Relaxed structures from a DFT study of interstitial H in amorphous InGaZnO4 of low density (5.24 g/cm³)

They can include metastable forms and reference structures, such as a clean host or a free molecule. Learned potentials proposed many of the starting structures, and made any amorphous part.

A periodic cell (Ga24HIn24O96Zn24, charge +1), relaxed in r2SCAN:
169
Lattice="13.4749 0 0 0 13.4749 0 0 0 13.4749" pbc="T T T"
O 8.337 3.643 0.064
In 7.09 5.462 0.185
O 9.453 12.216 0.181
O 2.834 5.512 0.314
O 5.539 7.25 0.412
O 10.887 1.345 0.5
Zn 12.08 5.898 0.527
O 1.327 8.839 0.52
O 13.421 0.144 0.748
Zn 10.501 8.814 0.92
O 11.67 4.012 0.977
O 2.907 0.458 1.06
In 1.421 6.892 1.129
O 10.745 6.967 1.329
O 8.739 9.443 1.368
Zn 0.302 10.153 1.429
In 9.675 2.851 1.478
O 1.476 3.718 1.734
Ga 1.345 13.1 1.777
Zn 8.875 12.831 1.917
Zn 11.925 0.643 1.973
O 7.72 5.939 2.047
O 12.067 9.477 1.984
Zn 5.025 6.962 2.206
O 13.239 6.235 2.266
O 1.493 11.358 2.262
O 7.228 11.709 2.322
O 8.841 1.153 2.394
O 5.198 4.99 2.374
Zn 9.557 5.909 2.472
In 13.114 3.959 2.597
O 2.933 6.831 2.564
In 3.221 4.482 2.692
Ga 3.428 0.944 2.848
Ga 8.333 10.296 2.897
O 9.597 4.007 3.178
O 12.113 2.073 3.317
In 11.86 7.613 3.31
O 12.523 12.743 3.273
O 9.656 11.563 3.419
O 1.796 0.284 3.454
O 3.639 2.604 3.53
O 4.959 0.228 3.583
In 6.928 4.76 3.556
In 11.704 10.889 3.578
Ga 6.176 12.35 3.659
Zn 7.93 1.571 3.972
O 10.219 6.633 4.093
O 5.019 7.461 4.119
O 6.69 2.897 4.268
Ga 3.195 7.091 4.36
O 8.023 9.314 4.438
O 5.492 10.809 4.401
In 1.382 11.829 4.372
O 10.987 9.236 4.472
O 0.117 10.174 4.526
O 12.984 4.285 4.641
Zn 5.059 2.08 4.724
In 10.934 3.381 4.72
O 2.865 5.295 4.739
O 7.449 13.176 4.909
In 12.517 0.528 4.967
H 9.895 1.108 4.985
O 7.697 5.726 5.238
O 12.927 7.291 5.212
In 6.164 8.761 5.202
O 9.438 1.935 5.279
Zn 9.197 12.135 5.306
O 2.269 8.25 5.372
Ga 0.484 8.75 5.595
Ga 9.557 9.201 5.559
Ga 9.462 6.158 5.745
O 10.715 13.216 5.754
Ga 12.545 5.639 5.887
Ga 4.549 11.17 5.92
O 2.856 11.747 5.856
O 0.463 12.912 5.984
O 10.819 4.955 6.128
O 12.092 2.115 6.259
Zn 0.256 3.114 6.393
Ga 3.125 4.536 6.365
O 5.42 1.397 6.546
Ga 6.741 0.119 6.611
O 4.949 4.288 6.562
O 9.694 7.779 6.64
O 4.634 9.459 6.581
O 9.391 10.694 6.643
O 2.218 2.921 6.696
O 5.781 12.056 7
In 6.672 5.54 7.064
O 6.75 7.776 7.051
In 10.172 1.153 7.208
O 13.471 4.852 7.238
Zn 2.837 8.772 7.16
O 0.897 9.24 7.36
In 1.844 12.632 7.492
O 8.197 0.351 7.688
Ga 5.561 2.865 7.655
O 7.254 3.452 7.761
O 2.654 5.581 7.841
O 8.712 5.699 7.832
Zn 8.535 7.618 8.167
Zn 5.527 8.676 8.219
Zn 10.011 10.744 8.421
Ga 2.609 2.392 8.46
O 10.131 2.831 8.533
Ga 8.757 4.059 8.657
Ga 1.038 5.082 8.713
O 3.519 11.692 8.726
O 3.652 8.271 8.819
Ga 5.336 11.787 8.779
O 2.216 0.669 8.872
O 5.938 5.879 9.042
O 10.39 0.15 9.147
O 4.34 2.798 9.052
In 0.106 9.831 9.092
O 0.664 11.864 9.202
In 3.956 6.281 9.32
O 1.412 3.406 9.429
O 5.965 10.149 9.394
O 11.662 10.65 9.463
Zn 12.309 12.788 9.549
Ga 8.349 13.236 9.481
O 12.699 1.24 9.648
O 6.401 12.995 9.63
O 0.351 6.418 9.676
O 8.702 8.679 9.71
O 8.78 11.452 9.748
Ga 11.005 1.862 9.842
Ga 7.611 10.12 10.195
O 8.342 4.333 10.412
In 2.524 12.449 10.409
Zn 0.62 2.062 10.608
Zn 3.721 9.12 10.615
Zn 6.993 5.758 10.652
O 3.283 5.175 10.913
O 13.445 8.932 11.034
Zn 5.728 0.502 11.071
In 4.567 3.504 11.147
O 8.408 0.622 11.167
O 5.045 7.848 11.155
Ga 0.679 7.011 11.299
O 2.598 10.512 11.287
O 6.142 2.246 11.521
O 10.497 2.28 11.547
Zn 9.101 8.121 11.559
In 11.824 10.371 11.61
O 11.833 12.6 11.639
O 4.028 13.347 11.639
In 8.175 2.729 11.674
O 2.304 7.805 11.716
O 1.366 0.185 11.79
O 7.446 9.825 12.007
O 5.748 5.016 12.12
O 7.853 6.826 12.11
O 0.123 2.958 12.215
Ga 1.436 9.512 12.289
In 10.093 0.192 12.368
O 3.075 2.639 12.379
In 4.08 6.49 12.458
Zn 6.41 8.288 12.5
O 10.358 9.269 12.457
Ga 13.425 12.793 12.609
Ga 2.951 0.861 12.735
O 0.179 6.103 12.846
O 0.084 10.935 12.838
Zn 11.883 2.773 12.928
In 1.605 4.026 13.069
Zn 8.595 10.6 13.286

A periodic cell (Ga24HIn24O96Zn24, charge +1), relaxed in HSE06:
169
Lattice="13.4749 0 0 0 13.4749 0 0 0 13.4749" pbc="T T T"
O 8.376 3.636 0.036
In 7.132 5.457 0.157
O 9.402 12.246 0.155
O 2.779 5.542 0.259
O 5.534 7.221 0.404
O 10.918 1.341 0.503
Zn 12.034 5.913 0.519
O 1.379 8.832 0.501
O 13.451 0.082 0.765
O 11.694 4.014 0.946
Zn 10.503 8.821 0.915
O 2.92 0.425 1.072
In 1.374 6.883 1.107
O 10.705 6.973 1.347
O 8.745 9.465 1.365
Zn 0.329 10.118 1.415
In 9.689 2.841 1.459
O 1.469 3.745 1.773
Ga 1.374 13.044 1.792
Zn 8.843 12.844 1.903
Zn 11.98 0.654 1.979
O 7.703 5.817 2.044
O 12.085 9.469 1.984
Zn 4.934 6.967 2.174
O 13.204 6.241 2.263
O 1.488 11.317 2.309
O 7.218 11.708 2.333
O 8.812 1.174 2.36
O 5.102 5.016 2.451
Zn 9.537 5.876 2.493
In 13.08 3.98 2.587
O 2.863 6.811 2.568
In 3.164 4.47 2.797
Ga 3.427 0.928 2.857
Ga 8.338 10.306 2.896
O 9.754 3.986 3.144
O 12.17 2.064 3.329
In 11.821 7.602 3.303
O 12.516 12.731 3.301
O 9.66 11.572 3.403
O 1.814 0.243 3.458
O 4.967 0.23 3.574
O 3.618 2.581 3.553
In 6.813 4.798 3.591
In 11.706 10.879 3.558
Ga 6.179 12.354 3.671
Zn 7.956 1.606 3.964
O 10.171 6.659 4.093
O 4.975 7.517 4.087
O 6.68 2.907 4.222
Ga 3.166 7.118 4.347
O 10.949 9.237 4.419
O 7.998 9.332 4.434
O 5.478 10.832 4.42
In 1.365 11.824 4.406
O 13 4.298 4.629
O 0.077 10.205 4.593
Zn 5.078 2.049 4.706
In 10.976 3.363 4.731
O 2.861 5.328 4.785
O 7.45 13.187 4.913
In 12.514 0.519 4.979
H 9.902 1.111 5.012
O 7.684 5.698 5.243
O 12.898 7.301 5.201
In 6.136 8.78 5.183
O 9.451 1.948 5.277
Zn 9.211 12.138 5.288
O 2.238 8.26 5.369
Ga 9.545 9.193 5.535
Ga 0.457 8.749 5.607
Ga 9.454 6.15 5.739
O 10.702 13.249 5.758
Ga 12.546 5.646 5.875
Ga 4.537 11.183 5.939
O 2.843 11.754 5.88
O 0.479 12.949 5.998
O 10.826 4.961 6.101
O 12.107 2.117 6.252
Zn 0.27 3.13 6.377
Ga 3.127 4.562 6.402
O 5.446 1.418 6.546
Ga 6.749 0.124 6.613
O 4.95 4.327 6.596
O 9.687 7.779 6.619
O 4.62 9.466 6.572
O 9.424 10.692 6.613
O 2.237 2.941 6.711
O 6.745 7.785 7.012
O 5.767 12.081 7.008
In 6.684 5.557 7.076
In 10.159 1.165 7.211
O 0.012 4.868 7.216
Zn 2.824 8.757 7.161
O 0.873 9.185 7.383
In 1.855 12.665 7.502
O 8.195 0.364 7.699
Ga 5.564 2.882 7.654
O 7.249 3.479 7.777
O 8.725 5.702 7.824
O 2.646 5.596 7.874
Zn 8.54 7.628 8.145
Zn 5.53 8.68 8.2
Zn 10.023 10.765 8.398
Ga 2.624 2.403 8.47
O 10.132 2.832 8.53
Ga 8.766 4.067 8.652
Ga 1.019 5.09 8.713
O 3.537 11.719 8.738
O 3.669 8.244 8.804
Ga 5.352 11.792 8.789
O 2.233 0.682 8.878
O 5.966 5.94 9.038
O 10.402 0.158 9.128
O 4.355 2.804 9.058
In 0.097 9.861 9.075
O 0.679 11.873 9.186
In 3.981 6.266 9.321
O 1.419 3.418 9.419
O 5.992 10.151 9.364
O 11.671 10.672 9.459
Ga 8.357 13.236 9.484
Zn 12.321 12.801 9.557
O 12.697 1.25 9.668
O 0.264 6.354 9.707
O 8.701 8.671 9.702
O 8.784 11.451 9.722
O 6.42 12.982 9.656
Ga 11.001 1.859 9.837
Ga 7.624 10.118 10.182
O 8.351 4.318 10.406
In 2.539 12.437 10.415
Zn 0.605 2.11 10.598
Zn 3.685 9.082 10.602
Zn 7.004 5.744 10.655
O 3.348 5.146 10.9
O 13.435 8.951 10.996
Zn 5.746 0.47 11.111
O 8.455 0.634 11.157
In 4.596 3.478 11.168
O 5.023 7.838 11.171
Ga 0.63 7.017 11.289
O 2.594 10.502 11.277
O 6.165 2.225 11.522
O 10.521 2.277 11.545
Zn 9.11 8.129 11.547
In 11.831 10.365 11.595
In 8.189 2.72 11.666
O 2.272 7.791 11.658
O 11.844 12.59 11.653
O 4.042 13.315 11.656
O 1.392 0.139 11.812
O 7.453 9.813 11.989
O 5.773 4.995 12.13
O 7.864 6.827 12.113
O 0.174 2.946 12.249
Ga 1.433 9.494 12.265
In 10.119 0.199 12.379
O 3.123 2.604 12.418
In 4.084 6.467 12.447
O 10.375 9.273 12.448
Zn 6.4 8.279 12.492
Ga 13.442 12.761 12.617
Ga 2.966 0.821 12.748
O 0.078 10.906 12.829
Zn 11.901 2.785 12.91
O 0.107 6.195 12.852
In 1.659 3.958 13.127
Zn 8.574 10.61 13.285

A periodic cell (Ga24HIn24O96Zn24, charge -1), relaxed in r2SCAN:
169
Lattice="13.4749 0 0 0 13.4749 0 0 0 13.4749" pbc="T T T"
O 8.333 3.624 0.095
In 7.231 5.605 0.081
Zn 7.831 10.75 0.111
O 9.08 12.236 0.16
O 2.884 5.537 0.262
H 6.09 10.334 0.269
O 10.841 1.319 0.439
Zn 12.074 5.924 0.512
O 5.646 7.24 0.467
O 1.322 8.843 0.519
O 13.303 0.138 0.769
Zn 10.452 8.871 0.856
O 11.65 4.019 0.957
O 2.817 0.477 1.063
In 1.458 6.886 1.118
O 10.753 7.011 1.327
O 8.733 9.505 1.38
Zn 0.276 10.168 1.397
In 9.686 2.842 1.492
O 1.48 3.772 1.724
Ga 1.234 13.14 1.8
Zn 11.744 0.654 2.035
O 7.705 5.944 2.03
O 12.045 9.511 1.984
Zn 8.919 12.838 1.978
O 13.245 6.247 2.237
Zn 5.202 6.875 2.27
O 1.437 11.391 2.26
Zn 9.551 5.947 2.426
O 7.269 11.717 2.388
O 9.295 1.073 2.614
In 13.096 3.957 2.584
O 5.231 4.947 2.562
O 2.962 6.804 2.551
In 3.242 4.478 2.707
Ga 3.389 0.921 2.846
Ga 8.39 10.287 2.955
O 9.536 4.034 3.166
O 12.095 2.113 3.303
In 11.863 7.632 3.27
O 12.486 12.762 3.295
O 1.754 0.301 3.466
O 3.659 2.576 3.513
In 7.113 4.567 3.487
O 9.683 11.552 3.492
O 4.894 0.14 3.583
In 11.725 10.882 3.609
Ga 6.193 12.347 3.708
O 6.816 2.604 3.819
O 10.222 6.649 4.05
O 5.02 7.505 4.131
Zn 8.304 1.5 4.205
Ga 3.213 7.094 4.336
O 8.042 9.266 4.446
In 1.38 11.844 4.377
O 11.014 9.225 4.497
O 0.142 10.171 4.544
O 5.51 10.801 4.451
Zn 5.204 2.012 4.555
O 13.007 4.28 4.624
O 2.825 5.304 4.731
In 10.891 3.323 4.76
In 12.431 0.492 5.015
O 7.466 13.139 4.961
O 7.731 5.612 5.207
O 12.966 7.29 5.17
In 6.172 8.78 5.222
O 2.307 8.246 5.387
Zn 9.243 12.122 5.397
O 9.323 2.283 5.593
Ga 0.52 8.737 5.596
Ga 9.572 9.167 5.572
Ga 9.477 6.125 5.681
Ga 12.561 5.641 5.843
O 2.845 11.712 5.868
O 10.763 13.114 5.934
Ga 4.541 11.151 5.958
O 0.47 12.916 5.981
O 10.852 4.979 6.099
O 12.142 2.107 6.259
Zn 0.278 3.116 6.317
Ga 3.106 4.53 6.334
O 5.438 1.457 6.451
Ga 6.711 0.136 6.623
O 4.929 4.362 6.58
O 9.741 7.716 6.608
O 4.662 9.452 6.65
O 2.23 2.913 6.695
O 9.357 10.617 6.683
In 6.697 5.568 7.041
O 6.817 7.774 7
O 5.718 12.105 7.029
In 10.096 1.195 7.147
O 13.463 4.84 7.208
Zn 2.872 8.762 7.193
O 0.923 9.207 7.375
In 1.834 12.623 7.495
Ga 5.522 2.888 7.609
O 8.121 0.394 7.728
O 7.193 3.507 7.748
O 2.593 5.561 7.811
O 8.707 5.684 7.861
Zn 8.62 7.586 8.165
Zn 5.592 8.551 8.274
Ga 2.603 2.398 8.469
O 10.166 2.862 8.533
Zn 9.923 10.494 8.505
Ga 8.747 4.014 8.623
Ga 0.983 5.053 8.702
O 3.504 11.644 8.755
Ga 5.328 11.733 8.806
O 2.257 0.662 8.859
O 3.682 8.21 8.857
O 4.335 2.847 9.043
O 5.95 6.132 9.021
O 10.335 0.183 9.141
In 0.117 9.859 9.085
In 3.918 6.183 9.249
O 0.653 11.887 9.193
O 1.391 3.392 9.439
O 6.029 10.104 9.356
O 11.668 10.66 9.46
Zn 12.186 12.755 9.528
Ga 8.336 13.238 9.478
O 8.901 8.814 9.553
O 12.664 1.19 9.712
O 0.333 6.38 9.692
O 6.364 12.947 9.678
Ga 10.968 1.849 9.842
O 8.784 11.483 9.759
Ga 7.663 10.104 10.187
O 8.213 4.225 10.346
In 2.494 12.461 10.415
Zn 0.575 2.061 10.633
Zn 7.043 5.8 10.598
Zn 3.683 9.12 10.614
O 3.33 5.198 10.923
O 0.011 8.933 11.003
Zn 5.718 0.483 11.102
O 8.342 0.627 11.163
In 4.589 3.517 11.202
Ga 0.688 7.025 11.292
O 2.572 10.533 11.288
O 5.08 8.127 11.414
O 10.445 2.279 11.537
O 6.099 2.214 11.631
Zn 9.087 8.182 11.617
In 11.814 10.338 11.602
In 8.153 2.721 11.705
O 2.313 7.81 11.709
O 11.744 12.559 11.682
O 3.981 13.368 11.652
O 1.309 0.193 11.803
O 7.726 9.646 11.937
O 8.108 6.642 11.973
O 5.792 5.06 12.086
O 0.101 2.98 12.232
Ga 1.429 9.516 12.286
In 9.978 0.121 12.386
O 3.039 2.655 12.371
O 10.647 8.956 12.409
In 4.189 6.544 12.461
Ga 13.354 12.802 12.62
Ga 2.892 0.877 12.739
O 0.2 6.096 12.839
O 0.075 10.944 12.831
Zn 11.837 2.757 12.898
Zn 6.063 8.896 12.896
In 1.592 4.074 13.057

A periodic cell (Ga24HIn24O96Zn24, charge -1), relaxed in HSE06:
169
Lattice="13.4749 0 0 0 13.4749 0 0 0 13.4749" pbc="T T T"
O 8.36 3.608 0.085
In 7.245 5.6 0.074
Zn 7.854 10.745 0.095
O 2.853 5.567 0.219
O 9.079 12.252 0.155
H 6.087 10.349 0.275
O 10.88 1.303 0.47
Zn 12.057 5.928 0.499
O 5.644 7.226 0.458
O 1.344 8.825 0.49
O 13.378 0.076 0.774
O 11.674 4.02 0.94
Zn 10.455 8.868 0.851
O 2.87 0.442 1.052
In 1.429 6.877 1.101
O 10.741 7.01 1.327
O 8.746 9.523 1.385
Zn 0.297 10.132 1.385
In 9.689 2.822 1.492
O 1.475 3.809 1.742
Ga 1.319 13.068 1.784
Zn 11.882 0.661 2.015
O 7.72 5.859 2.016
O 12.06 9.505 1.99
Zn 8.886 12.85 1.972
O 13.228 6.259 2.231
Zn 5.092 6.903 2.234
O 1.45 11.336 2.292
Zn 9.568 5.898 2.425
O 7.261 11.712 2.407
O 9.133 1.114 2.56
In 13.075 3.969 2.574
O 5.165 4.987 2.585
O 2.913 6.795 2.554
Ga 3.419 0.909 2.836
In 3.206 4.468 2.77
Ga 8.393 10.296 2.957
O 9.666 4.017 3.152
O 12.134 2.101 3.303
In 11.838 7.63 3.259
O 12.494 12.747 3.328
O 1.804 0.252 3.443
O 3.651 2.563 3.51
In 7.013 4.633 3.511
O 9.688 11.562 3.489
O 4.93 0.161 3.573
In 11.724 10.876 3.596
Ga 6.206 12.351 3.729
O 6.787 2.695 3.908
O 10.18 6.691 4.03
O 4.98 7.559 4.101
Zn 8.273 1.561 4.201
Ga 3.188 7.114 4.33
O 8.021 9.285 4.447
In 1.366 11.846 4.397
O 10.993 9.23 4.468
O 5.5 10.822 4.472
Zn 5.188 2.005 4.577
O 13.015 4.291 4.605
O 0.113 10.201 4.598
In 10.921 3.309 4.763
O 2.839 5.323 4.76
In 12.419 0.477 5.036
O 7.464 13.153 4.98
O 7.721 5.616 5.217
O 12.942 7.3 5.157
In 6.151 8.791 5.208
O 2.273 8.243 5.387
Zn 9.256 12.13 5.394
O 9.358 2.266 5.577
Ga 9.475 6.13 5.65
Ga 0.493 8.74 5.605
Ga 9.562 9.164 5.553
Ga 12.562 5.646 5.825
O 2.833 11.717 5.883
Ga 4.53 11.162 5.976
O 0.496 12.96 5.981
O 10.765 13.121 5.97
O 10.853 4.993 6.062
O 12.161 2.112 6.241
Zn 0.294 3.128 6.294
Ga 3.11 4.554 6.365
O 5.442 1.467 6.477
Ga 6.712 0.142 6.637
O 4.93 4.394 6.624
O 9.725 7.714 6.587
O 4.642 9.456 6.635
O 2.249 2.931 6.703
O 9.377 10.611 6.668
O 6.793 7.775 6.979
O 5.707 12.12 7.041
In 6.717 5.575 7.06
In 10.076 1.2 7.154
O 0.007 4.854 7.179
Zn 2.854 8.745 7.19
O 0.895 9.163 7.394
In 1.841 12.649 7.496
Ga 5.529 2.904 7.621
O 8.113 0.408 7.749
O 7.199 3.518 7.755
O 2.588 5.575 7.837
O 8.713 5.684 7.884
Zn 8.629 7.59 8.151
Zn 5.584 8.579 8.249
Ga 2.616 2.403 8.472
O 10.167 2.857 8.538
Zn 9.923 10.5 8.495
Ga 8.754 4.013 8.63
Ga 0.966 5.057 8.694
O 3.696 8.184 8.838
O 3.519 11.668 8.762
Ga 5.339 11.745 8.819
O 2.267 0.669 8.853
O 5.973 6.122 9.032
O 10.335 0.19 9.139
O 4.343 2.848 9.053
In 0.103 9.881 9.07
In 3.953 6.169 9.237
O 0.662 11.889 9.169
O 6.042 10.113 9.341
O 1.393 3.399 9.422
O 8.898 8.815 9.546
O 11.672 10.676 9.459
Zn 12.184 12.766 9.53
Ga 8.344 13.239 9.494
O 12.656 1.197 9.727
O 0.245 6.314 9.716
O 8.781 11.481 9.744
O 6.379 12.941 9.703
Ga 10.959 1.845 9.849
Ga 7.667 10.106 10.18
O 8.224 4.188 10.354
In 2.499 12.449 10.41
Zn 0.556 2.102 10.618
Zn 7.063 5.766 10.609
Zn 3.647 9.087 10.596
O 3.386 5.187 10.906
O 13.464 8.939 10.968
Zn 5.724 0.462 11.133
O 8.379 0.628 11.177
In 4.606 3.503 11.22
Ga 0.647 7.015 11.275
O 2.553 10.523 11.267
O 5.043 8.129 11.433
O 6.108 2.202 11.635
O 10.466 2.26 11.553
O 2.273 7.8 11.649
Zn 9.08 8.182 11.604
In 11.815 10.333 11.588
O 3.982 13.351 11.648
In 8.155 2.702 11.719
O 11.752 12.55 11.699
O 1.328 0.159 11.809
O 7.71 9.641 11.925
O 8.13 6.623 11.979
O 5.804 5.042 12.105
O 0.135 2.968 12.256
Ga 1.416 9.494 12.254
In 10.004 0.126 12.413
O 3.063 2.644 12.397
In 4.201 6.527 12.447
O 10.633 8.984 12.402
Ga 13.373 12.77 12.614
Ga 2.902 0.861 12.732
O 0.173 6.119 12.834
O 0.068 10.915 12.817
Zn 11.849 2.766 12.897
Zn 6.04 8.902 12.899
In 1.615 4.053 13.083

A periodic cell (Ga24HIn24O96Zn24, charge -1), relaxed in r2SCAN:
169
Lattice="13.4749 0 0 0 13.4749 0 0 0 13.4749" pbc="T T T"
O 8.343 3.619 0.043
In 7.082 5.428 0.157
O 2.682 5.47 0.234
O 9.387 12.237 0.178
H 5.491 1.161 0.367
O 5.462 7.218 0.394
O 10.907 1.345 0.455
Zn 11.979 5.904 0.523
O 1.385 8.868 0.554
O 13.418 0.128 0.726
O 11.65 4.006 0.937
Zn 10.486 8.849 0.917
In 1.329 6.872 1.072
O 2.98 0.521 1.197
O 10.671 6.998 1.354
O 8.711 9.471 1.355
Zn 0.307 10.176 1.428
In 9.699 2.847 1.482
Ga 1.383 13.153 1.73
O 1.484 3.619 1.849
Zn 8.869 12.862 1.928
Zn 11.912 0.648 1.968
O 7.64 5.919 2.034
O 12.062 9.473 1.986
Zn 5.002 6.9 2.196
O 13.172 6.198 2.263
O 1.482 11.41 2.256
O 7.208 11.755 2.332
O 9.04 1.139 2.499
O 5.143 4.954 2.458
Zn 9.478 5.943 2.486
O 2.85 6.749 2.541
In 13.06 3.95 2.599
In 3.178 4.454 2.831
Ga 8.304 10.323 2.885
Ga 3.38 0.952 3.005
O 9.606 4.05 3.152
O 12.072 2.095 3.294
In 11.805 7.603 3.311
O 12.465 12.755 3.287
O 9.641 11.554 3.42
O 1.698 0.325 3.465
In 6.951 4.651 3.535
In 11.688 10.89 3.573
O 3.628 2.601 3.699
Ga 6.185 12.382 3.699
O 4.864 0.154 3.76
O 6.745 2.702 3.925
O 10.099 6.731 4.091
O 4.952 7.519 4.062
Zn 8.245 1.577 4.172
Ga 3.143 7.119 4.316
O 7.998 9.294 4.392
O 5.499 10.813 4.404
In 1.341 11.883 4.374
O 11.005 9.249 4.513
O 0.105 10.204 4.507
O 12.998 4.271 4.646
Zn 5.183 2.049 4.714
In 10.883 3.345 4.773
O 2.827 5.344 4.802
O 7.465 13.159 4.943
In 12.434 0.507 4.998
O 7.674 5.657 5.219
O 12.934 7.287 5.169
In 6.131 8.772 5.164
O 2.247 8.297 5.328
Zn 9.233 12.184 5.304
Ga 9.519 9.201 5.529
O 9.32 2.267 5.564
Ga 0.457 8.768 5.559
Ga 9.436 6.153 5.752
Ga 12.585 5.636 5.876
Ga 4.516 11.176 5.896
O 2.805 11.699 5.884
O 10.775 13.097 5.918
O 0.466 12.954 5.996
O 10.853 5.023 6.094
O 12.116 2.118 6.26
Zn 0.264 3.112 6.358
Ga 3.124 4.543 6.401
O 4.954 4.28 6.53
Ga 6.739 0.088 6.636
O 5.476 1.416 6.55
O 9.658 7.797 6.631
O 4.611 9.461 6.562
O 9.299 10.685 6.617
O 2.213 2.931 6.699
O 6.726 7.775 6.992
O 5.705 12.071 7.008
In 10.102 1.19 7.124
In 6.654 5.546 7.052
Zn 2.808 8.795 7.132
O 0.036 4.856 7.233
O 0.86 9.197 7.336
In 1.82 12.613 7.534
O 8.184 0.311 7.704
Ga 5.545 2.869 7.667
O 7.202 3.514 7.847
O 8.713 5.71 7.777
O 2.661 5.569 7.886
Zn 8.512 7.629 8.149
Zn 5.511 8.66 8.188
Zn 10.026 10.817 8.339
Ga 2.566 2.391 8.461
O 10.116 2.85 8.529
Ga 8.771 4.086 8.638
Ga 1.034 5.047 8.753
O 3.619 8.311 8.803
O 3.496 11.695 8.837
Ga 5.31 11.762 8.796
O 2.263 0.659 8.868
O 4.295 2.828 9.016
O 5.947 5.983 9.026
In 0.063 9.851 9.044
O 10.371 0.156 9.139
O 0.601 11.859 9.14
In 3.953 6.335 9.34
O 5.968 10.117 9.362
O 11.61 10.603 9.425
O 1.382 3.368 9.47
Zn 12.338 12.837 9.53
Ga 8.393 13.205 9.48
O 12.693 1.286 9.595
O 6.444 12.917 9.62
O 0.318 6.397 9.678
O 8.609 8.593 9.748
O 8.806 11.408 9.748
Ga 11.002 1.868 9.794
Ga 7.604 10.101 10.183
O 8.42 4.426 10.405
In 2.602 12.558 10.545
Zn 6.995 5.769 10.635
Zn 3.661 9.148 10.61
Zn 0.662 1.92 10.67
O 3.3 5.16 10.875
Zn 5.859 0.498 11.044
O 13.43 8.979 10.991
In 4.591 3.509 11.086
O 8.387 0.601 11.176
O 6.248 2.314 11.196
O 4.966 7.838 11.152
Ga 0.592 7.058 11.285
O 2.6 10.552 11.351
O 10.498 2.285 11.513
O 1.163 0.151 11.565
In 8.241 2.764 11.614
Zn 9.073 8.118 11.59
In 11.792 10.372 11.569
O 11.78 12.567 11.621
O 2.249 7.813 11.693
O 4.178 13.35 11.73
O 7.398 9.815 12.002
O 5.743 5.015 12.099
O 7.819 6.83 12.137
O 0.172 2.977 12.226
Ga 1.414 9.529 12.305
In 10.086 0.186 12.354
O 3.345 2.559 12.497
In 4.001 6.459 12.454
Zn 6.349 8.264 12.478
O 10.329 9.28 12.453
Ga 13.412 12.778 12.571
Zn 11.914 2.761 12.893
O 13.441 6.387 12.86
O 0.034 10.914 12.856
Ga 4.069 0.986 13.22
In 1.766 3.693 13.219
Zn 8.544 10.62 13.269
